Relaxed structures: amorphous Zn33Si30In29Hf8 oxide

A learned potential made each cell by melting and quenching, and DFT then relaxed it at 0 K.

A cell of the glass, with its volume free (Hf3In12O61Si12Zn13), relaxed in r2SCAN+rVV10:
101
Lattice="10.8884 0 0 0 10.8884 0 0 0 10.8884" pbc="T T T"
Zn 10.005 9.8 0.018
In 3.317 3.51 0.105
O 1.241 10.018 0.071
O 8.791 3.545 0.542
O 8.244 9.324 0.561
O 1.955 2.013 0.668
O 1.196 7.43 0.779
O 8.567 6.067 0.853
Zn 7.522 7.691 0.919
O 9.91 0.766 0.968
O 3.408 8.709 1.001
Si 1.774 8.955 1.178
Si 4.544 9.894 1.206
Zn 6.808 2.377 1.277
O 4.708 2.533 1.319
In 0.171 2.846 1.298
O 5.824 6.885 1.513
O 3.314 5.02 1.584
O 3.615 0.162 1.842
O 10.862 4.7 2.198
Zn 1.602 5.814 2.222
O 5.795 9.614 2.171
O 6.794 4.042 2.334
Si 9.448 0.806 2.534
Si 4.076 1.573 2.477
In 8.734 4.634 2.535
O 1.279 9.326 2.623
O 7.998 1.528 2.673
In 5.088 5.065 2.766
O 10.679 1.749 3.131
O 9.214 10.335 3.411
O 5.331 1.322 3.49
In 5.824 8.095 3.503
O 3.072 2.167 3.594
O 2.413 6.653 3.78
Zn 7.015 0.386 3.913
O 6.234 6.271 4.19
In 2.168 8.712 4.319
Zn 1.323 1.871 4.394
O 9.09 3.791 4.495
O 4.486 4.193 4.704
O 4.175 8.741 4.823
O 1.026 3.86 4.874
O 10.324 6.03 4.855
O 6.515 9.671 4.971
O 1.507 10.806 5.037
In 10.339 10.352 5.087
Si 10.444 4.435 5.162
O 0.316 8.447 5.248
Hf 4.662 2.2 5.253
In 2.65 5.259 5.323
O 6.686 1.808 5.546
Si 5.09 9.732 5.776
O 9.845 1.417 5.907
Zn 5.739 5.58 5.936
O 4.349 0.24 5.963
Si 10.883 7.077 6.007
Hf 8.275 2.698 6.176
O 2.782 2.147 6.275
O 4.046 6.112 6.648
Zn 2.276 0.268 6.737
O 1.314 6.441 6.663
O 9.984 4.254 6.763
O 7.117 4.296 6.919
O 9.664 7.305 7.053
O 9.776 10.203 7.085
O 6.773 6.95 7.237
O 5.18 9.128 7.318
O 4.731 3.064 7.398
O 2.168 4.194 7.617
In 8.433 5.759 7.559
Si 10.019 0.865 7.655
Si 3.133 2.877 7.692
O 0.645 1.547 7.816
O 8.77 1.936 8.034
Si 6.227 8.141 8.164
In 2.947 6.048 8.349
Zn 9.347 8.823 8.33
In 0.232 4.011 8.549
O 2.439 10.62 8.539
Zn 5.853 4.062 8.585
O 7.42 9.019 8.803
O 2.878 2.275 9.176
O 2.227 7.794 9.246
O 10.178 0.208 9.316
O 9.315 5.056 9.278
O 5.136 7.617 9.29
In 3.721 9.251 9.261
O 4.217 4.894 9.659
O 1.089 5.626 9.691
O 10.419 8.027 9.748
Hf 1.274 0.939 9.803
O 6.856 4.97 9.985
Si 0.878 7.206 10.04
Zn 8.944 1.788 10.149
O 10.887 2.667 10.056
Zn 7.054 10.426 10.395
O 7.109 1.425 10.52
Si 8.376 4.902 10.606
O 5.039 10.199 10.576
Zn 5.272 6.173 10.712

A cell of the glass, with its volume free (Hf3In12O61Si12Zn13), relaxed in r2SCAN+rVV10:
101
Lattice="10.7441 0 0 0 10.7441 0 0 0 10.7441" pbc="T T T"
Si 4.712 2.383 0.027
O 0.416 4.952 0.023
O 6.093 1.564 0.402
O 3.439 1.465 0.507
In 9.311 0.655 0.606
Zn 3.829 10.325 0.612
O 9.301 2.778 0.667
O 4.6 3.817 0.797
O 0.578 0.394 0.904
Zn 5.997 8.299 0.974
O 6.524 6.399 1.081
O 8.952 5.715 1.25
O 2.703 8.907 1.35
Si 3.476 7.461 1.425
O 9.099 9.107 1.491
Zn 1.704 1.816 1.559
In 0.611 9.149 1.587
O 5.576 10.085 1.602
O 2.602 6.139 1.67
Si 6.243 0.809 1.862
In 0.553 5.469 2.05
Si 7.54 5.636 2.073
O 7.841 0.885 2.204
Zn 3.438 4.363 2.238
O 1.657 3.581 2.326
O 7.094 4.147 2.49
O 4.683 7.559 2.499
In 8.766 2.787 2.774
O 0.19 7.372 2.838
O 5.349 1.597 2.954
Zn 8.985 8.017 3.088
O 2.247 0.872 3.441
O 10.529 1.768 3.508
O 9.926 4.532 3.462
O 7.697 6.543 3.453
O 0.282 9.866 3.577
O 4.264 4.211 4.025
Si 0.74 0.582 4.076
Zn 5.94 3.211 4.133
Zn 0.696 3.454 4.177
In 5.524 7.846 4.315
In 4.02 0.902 4.514
O 7.023 9.205 4.496
Zn 0.537 8.251 4.609
O 1.806 5.096 4.66
O 4.064 9.426 4.673
O 7.842 3.087 4.774
In 8.626 5.116 4.927
Si 3.131 4.297 5.193
O 9.348 8.141 5.158
O 5.503 1.689 5.632
O 2.736 2.732 5.607
O 5.515 6.283 5.558
Si 8.193 9.224 5.586
O 8.785 0.013 5.724
O 0.803 0.57 5.696
Zn 7.359 1.374 5.698
O 2.005 8.104 5.813
O 10.573 3.172 6.054
Si 3.32 9.042 6.064
Zn 1.659 6.215 6.436
O 3.373 5.066 6.62
O 10.437 5.743 6.642
O 7.834 5.949 6.599
O 3.106 10.528 6.767
Si 6.232 5.733 6.886
Hf 1.341 1.967 7.028
O 6.006 4.106 7.04
O 4.353 8.355 7.081
O 7.839 8.939 7.194
Si 10.455 4.226 7.285
Zn 9.136 7.132 7.498
O 7.505 1.021 7.836
Hf 9.46 10.652 7.755
Zn 4.113 3.799 7.903
O 10.529 8.858 7.881
O 1.141 3.932 8.033
O 10.647 1.282 8.241
O 9.214 3.863 8.273
O 5.835 6.359 8.342
In 7.049 2.948 8.433
Si 3.168 10.74 8.416
O 2.668 1.517 8.481
O 1.729 7.052 8.461
In 3.883 7.146 8.619
In 6.563 10.029 8.728
Si 0.974 8.445 8.938
O 2.128 9.609 9.009
O 5.002 2.651 9.178
O 4.542 10.391 9.223
O 3.643 5.15 9.313
O 9.098 6.448 9.302
Zn 1.801 5.041 9.586
O 8.771 10.304 9.638
O 7.218 4.218 10.031
O 6.82 8.509 10.016
Hf 9.231 4.581 10.273
In 5.519 5.353 10.338
In 8.838 8.128 10.422
O 0.31 8.269 10.397
O 4.274 7.399 10.71

A cell of the glass, with its volume free (Hf4In10O60Si12Zn13), relaxed in r2SCAN+rVV10:
99
Lattice="10.7552 0 0 0 10.7552 0 0 0 10.7552" pbc="T T T"
O 9.826 2.161 0.082
O 3.833 1.823 0.223
O 6.824 3.137 0.294
O 1.605 3.402 0.261
O 0.432 8.702 0.302
O 3.323 9.732 0.256
Si 10.559 10.203 0.304
O 8.954 10.252 0.45
O 6.479 0.099 0.517
Hf 7.974 1.572 0.566
Zn 5.787 4.659 0.591
Si 3.22 3.292 0.71
O 8.175 6.895 0.676
Si 9.59 6.128 0.893
Hf 7.277 8.96 0.933
O 2.213 6.85 1.306
In 4.114 7.551 1.267
O 0.641 0.303 1.434
In 4.57 0.232 1.541
Zn 10.73 3.102 1.548
O 9.488 4.644 1.486
Si 0.998 7.859 1.563
O 5.558 6.138 1.81
O 5.447 8.936 1.921
O 10.437 7.004 2.025
O 3.434 3.442 2.282
O 8.336 2.041 2.524
O 8.146 9.181 2.728
Zn 8.263 4.077 2.79
O 1.372 8.906 2.756
Si 1.353 10.575 2.831
O 2.877 0.358 2.998
O 6.299 4.084 3.183
O 5.688 0.728 3.315
O 0.597 2.792 3.293
Si 6.145 5.699 3.279
Zn 9.105 7.822 3.531
O 7.663 6.245 3.577
Zn 6.715 2.272 3.955
In 2.441 3.395 4.046
O 0.35 0.152 4.064
In 6.946 9.921 4.26
In 9.803 2.005 4.442
O 5.047 6.25 4.377
Zn 4.175 0.622 4.585
O 8.915 3.972 4.623
O 10.235 6.869 4.707
Zn 1.358 6.946 4.816
O 8.198 0.746 4.99
O 2.144 5.243 4.987
O 4.137 2.577 5.163
O 8.075 8.412 5.308
O 5.183 9.681 5.357
Hf 8.726 5.772 5.483
O 2.194 8.52 5.496
Zn 0.557 9.699 5.501
O 1.632 2.638 6.008
O 6.554 2.641 5.955
Si 5.303 6.032 5.977
O 6.838 5.692 6.175
O 3.143 0.326 6.282
Si 5.061 3.081 6.415
O 4.562 4.676 6.591
Hf 3.75 9.075 6.559
O 10.188 5.02 6.743
In 1.539 4.582 6.838
Si 8.662 8.61 6.813
O 10.282 8.797 6.84
O 0.635 0.363 6.915
Si 1.947 1.274 6.858
O 9.504 2.457 6.914
O 4.619 7.192 6.907
In 7.871 1.218 6.998
O 8.524 7.127 7.459
O 7.893 9.877 7.479
Si 9.659 3.832 7.748
O 5.016 2.647 7.993
Zn 0.666 9.532 8.184
O 2.377 1.681 8.392
O 2.268 5.598 8.432
O 2.522 8.966 8.369
O 0.312 3.69 8.594
O 8.381 4.331 8.574
O 4.694 10.105 8.678
In 4.233 5.78 8.821
O 7.373 1.343 9.021
Zn 6.725 3.317 9.041
Zn 4.183 1.322 9.099
Zn 6.709 10.176 9.055
In 7.835 6.482 9.25
O 6.121 5.322 9.4
In 0.732 1.96 9.632
Si 3.649 9.126 9.553
O 0.241 10.723 9.6
O 7.001 8.403 9.782
Zn 1.118 5.114 9.897
O 4.196 7.614 9.893
O 10.318 6.123 10.216
O 3.92 4.514 10.649

A cell of the glass, with its volume free (Hf3In12O61Si12Zn13), relaxed in r2SCAN+rVV10:
101
Lattice="10.7736 0 0 0 10.7736 0 0 0 10.7736" pbc="T T T"
O 2.361 5.728 0.042
O 7.1 6.153 0.102
Zn 8.996 5.947 0.327
Zn 1.983 7.819 0.332
Si 7.969 9.621 0.396
O 7.594 0.432 0.512
Si 6.285 1.403 0.457
O 3.735 3.375 0.473
O 9.199 4.012 0.51
O 6.586 8.75 0.467
Si 1.435 1.183 0.643
O 10.696 6.865 0.61
O 0.445 10.663 0.595
O 0.613 2.612 0.708
O 6.625 2.779 1.244
O 5.066 0.776 1.335
In 4.703 9.543 1.342
Si 10.205 3.358 1.585
O 8.866 9.315 1.748
O 2.315 1.178 2.003
Zn 1.702 5.422 1.984
In 6.659 6.898 2.031
O 4.738 7.602 2.073
In 3.987 2.595 2.346
O 8.684 6.571 2.324
O 1.72 7.47 2.299
Hf 10.325 7.798 2.384
O 9.389 2.271 2.484
O 0.052 4.503 2.546
O 5.868 4.993 2.551
In 9.363 0.285 2.92
Zn 7.357 2.64 3.123
O 2.984 4.357 3.101
O 3.64 9.79 3.146
Zn 1.844 10.578 3.333
O 0.124 9.674 3.378
In 3.392 7.763 3.649
O 7.442 0.77 3.807
Zn 9.439 5.138 3.947
O 4.793 2.032 4.133
Si 6.294 5.138 4.102
O 10.312 7.056 4.241
O 7.65 4.211 4.27
O 6.627 6.726 4.364
Zn 4.463 0.159 4.526
Si 3.309 4.746 4.653
O 2.711 6.229 4.884
O 4.959 4.752 4.99
O 2.437 0.275 5.121
O 9.512 0.504 5.129
O 8.112 9.22 5.113
Si 7.679 0.063 5.317
O 10.74 5.025 5.486
O 4.298 8.256 5.547
In 10.237 9.311 5.539
O 1.106 8.098 5.726
O 5.985 10.474 5.672
O 2.799 3.734 5.788
Si 0.201 6.62 5.803
In 6.334 8.238 5.79
Zn 4.547 2.799 5.993
O 9.572 7.209 6.624
Zn 1.076 4.112 6.801
In 2.834 7.545 6.821
O 7.88 0.47 6.946
Hf 2.19 0.537 6.976
O 6.225 2.86 6.963
O 8.923 3.218 6.968
O 7.511 5.344 7.034
In 9.799 1.419 7.087
O 1.04 2.165 7.188
O 1.26 6.209 7.251
O 0.233 10.324 7.387
O 3.961 1.395 7.456
Si 7.497 3.745 7.473
Si 8.397 6.605 7.602
O 7.145 7.704 7.71
In 5.999 0.749 7.768
O 2.844 9.593 7.88
O 4.137 7.549 8.569
O 2.948 3.858 8.916
O 0.12 4.281 8.85
O 5.375 9.825 8.861
O 9.088 6.393 9.027
Si 3.932 9.145 8.991
O 7.511 3.704 9.109
O 10.031 1.319 9.226
Zn 1.233 2.793 9.151
In 0.436 6.286 9.259
Zn 3.9 2.152 9.402
In 5.999 7.086 9.433
Zn 9.351 3.198 9.486
O 0.938 8.355 9.476
Hf 10.647 10.089 9.464
O 5.761 1.66 9.719
O 2.183 1.191 9.946
O 4.943 5.274 9.926
O 8.865 9.362 9.86
Si 3.482 4.656 10.24
O 3.405 9.135 10.547
Zn 6.516 4.267 10.732

A cell of the glass, with its volume free (Hf3In12O62Si12Zn14), relaxed in r2SCAN+rVV10:
103
Lattice="11.026 0 0 0 11.026 0 0 0 11.026" pbc="T T T"
O 3.99 8.573 0.059
Si 2.926 9.786 0.299
O 10.303 8.818 0.455
O 8.817 1.145 0.635
O 6.192 0.44 0.745
O 0.729 3.021 0.685
In 8.746 3.208 0.81
Zn 1.213 4.962 0.787
O 10.897 6.36 1.012
O 1.848 8.952 1.232
O 3.524 10.99 1.194
O 0.161 0.001 1.335
In 5.192 2.123 1.308
O 7.383 8.36 1.258
O 6.788 3.643 1.413
O 4.989 6.042 1.536
O 3.447 3.228 1.574
Si 0.345 9.468 1.552
Zn 0.275 1.733 2.134
O 2.299 5.743 2.327
O 9.581 2.675 2.651
Si 3.845 6.158 2.671
O 0.175 8.807 3.021
In 10.849 6.546 3.138
Hf 7.518 8.403 3.14
In 4.312 10.499 3.063
In 6.507 4.691 3.163
O 4.929 1.45 3.285
O 0.157 4.55 3.393
O 3.865 7.613 3.393
In 2.429 3.739 3.503
O 4.344 4.969 3.729
Zn 2.119 8.457 3.744
O 1.353 1.975 3.818
O 6.604 6.661 3.782
O 5.821 9.319 3.81
Si 9.89 3.666 3.906
O 8.485 10.072 3.851
O 9.212 7.416 4.038
O 8.638 4.698 4.069
O 2.746 10.133 4.319
O 6.443 3.207 4.585
Si 5.326 2.083 4.762
O 1.013 7.184 4.803
In 10.18 9.351 4.866
O 10.88 0.183 5.043
Zn 7.273 10.807 5.044
Si 0.48 1.628 5.211
O 10.317 2.792 5.206
Hf 5.159 7.736 5.206
O 3.977 2.763 5.408
O 2.121 4.706 5.358
In 8.046 6.116 5.543
O 5.787 0.77 5.586
O 7.262 8.165 5.719
Zn 4.295 4.805 5.772
Si 1.911 6.24 5.812
O 3.406 6.876 5.884
O 5.93 5.97 6.192
Zn 2.946 9.953 6.219
O 4.746 9.203 6.423
O 1.322 1.702 6.613
O 9.612 8.645 6.761
O 7.53 10.371 7.047
Si 7.984 8.809 7.061
O 9.138 5.653 7.221
O 1.205 6.303 7.278
O 1.302 9.676 7.277
In 3.411 2.548 7.46
O 3.457 0.386 7.581
Zn 10.423 7.013 7.62
In 5.507 10.848 7.592
O 3.957 4.593 7.787
O 5.492 2.029 7.987
Zn 5.723 5.719 8.05
Hf 1.456 0.398 8.284
O 7.612 7.868 8.287
Zn 2.521 5.697 8.577
O 3.254 7.607 8.729
Zn 1.569 8.508 8.774
O 6.8 4.324 8.918
Zn 8.648 5.141 9.011
O 2.084 2.274 9.155
Si 6.163 2.85 9.195
O 5.479 9.346 9.178
O 10.794 0.801 9.257
O 0.154 7.382 9.478
Si 4.498 8.132 9.6
O 7.282 1.878 9.835
O 5.452 6.757 9.764
Zn 11.021 2.628 9.854
O 2.16 10.205 9.948
O 9.635 3.933 10.142
O 8.084 10.314 10.122
O 4.971 3.103 10.336
In 7.317 8.35 10.26
O 2.558 4.996 10.378
O 8.812 6.745 10.402
Zn 9.985 10.86 10.657
Si 10.275 7.266 10.823
Si 7.502 0.606 10.869
Zn 2.571 2.837 10.905
In 4.578 5.092 10.86

A cell of the glass, with its volume free (Hf3In12O61Si12Zn13), relaxed in r2SCAN+rVV10:
101
Lattice="10.8606 0 0 0 10.8606 0 0 0 10.8606" pbc="T T T"
Zn 9.91 3.827 0.07
O 9.449 7.459 0.136
O 1.509 9.179 0.111
Zn 5.298 10.797 0.1
Si 10.273 0.718 0.277
O 9.164 1.877 0.252
O 4.019 8.015 0.26
O 8.209 4.567 0.358
O 5.891 1.801 0.591
O 0.805 3.99 0.722
O 1.857 6.547 0.847
Si 2.475 8.033 0.79
Si 4.786 2.917 0.861
O 9.824 10.127 0.913
O 0.744 1.125 1.192
O 3.333 2.209 1.219
O 6.971 6.872 1.359
O 5.124 9.942 1.726
O 5.322 4.159 1.753
In 8.555 8.292 1.831
Zn 5.499 8.091 2.04
In 7.534 4.877 2.301
O 2.329 8.644 2.336
In 0.883 10.11 2.297
Zn 0.691 4.736 2.507
O 2.718 4.247 2.822
Zn 4.303 0.163 2.947
O 9.46 5.409 3.101
Hf 2.164 2.344 3.193
O 4.209 7.01 3.169
O 10.059 8.005 3.205
O 7.162 8.881 3.211
O 2.426 0.343 3.265
Zn 9.526 1.962 3.446
O 7.753 2.578 3.38
O 0.293 2.867 3.423
Hf 4.413 5.096 3.38
O 5.069 1.86 3.508
O 10.244 0.079 3.634
O 0.929 6.136 3.924
O 6.362 5.123 3.98
Si 10.205 6.569 3.965
In 2.387 7.583 4.072
Si 6.507 1.951 4.252
O 0.874 9.053 4.833
O 6.968 0.499 4.925
Si 10.36 9.983 4.946
O 2.659 2.384 5.149
Hf 7.094 9.236 5.121
O 5.03 9.06 5.31
O 3.964 5.02 5.367
O 9.049 9.285 5.47
O 9.842 6.54 5.592
O 6.191 2.796 5.673
O 7.298 7.258 5.878
In 5.992 5.288 6.039
Zn 4.229 2.799 6.118
O 2.845 7.851 6.128
Zn 1.427 1.417 6.151
O 0.004 10.859 6.271
Si 4.376 8.318 6.548
Si 8.52 6.461 6.569
O 7.941 4.915 6.683
In 1.378 9.208 6.895
In 6.711 1.127 7.068
O 0.212 2.384 7.236
Zn 3.127 5.444 7.16
O 5.024 6.981 7.179
O 4.667 1.103 7.325
O 1.193 4.927 7.331
O 6.932 9.848 7.25
O 2.294 0.115 7.466
O 4.736 4.139 7.628
O 8.472 1.696 7.815
Zn 0.044 6.349 7.853
O 4.187 9.285 7.918
Zn 10.006 0.637 7.961
Zn 8.491 3.587 7.964
Si 3.769 0.032 8.127
Si 0.638 3.611 8.144
O 9.006 6.764 8.097
O 0.716 8.041 8.358
Si 7.41 9.606 8.8
O 10.149 4.152 8.931
O 9.031 9.773 8.858
O 6.724 3.124 8.969
O 3.117 6.101 9.004
Si 5.467 4.125 9.084
O 1.843 3.183 9.189
In 4.79 7.334 9.339
O 6.031 5.607 9.448
O 6.784 8.233 9.45
O 6.722 0.009 9.61
O 3.683 0.339 9.723
O 0.185 0.536 9.681
In 10.554 8.842 9.974
Zn 7.434 1.807 10.243
In 7.847 6.416 10.202
O 4.378 3.673 10.26
In 2.095 1.506 10.435
In 2.297 4.952 10.491
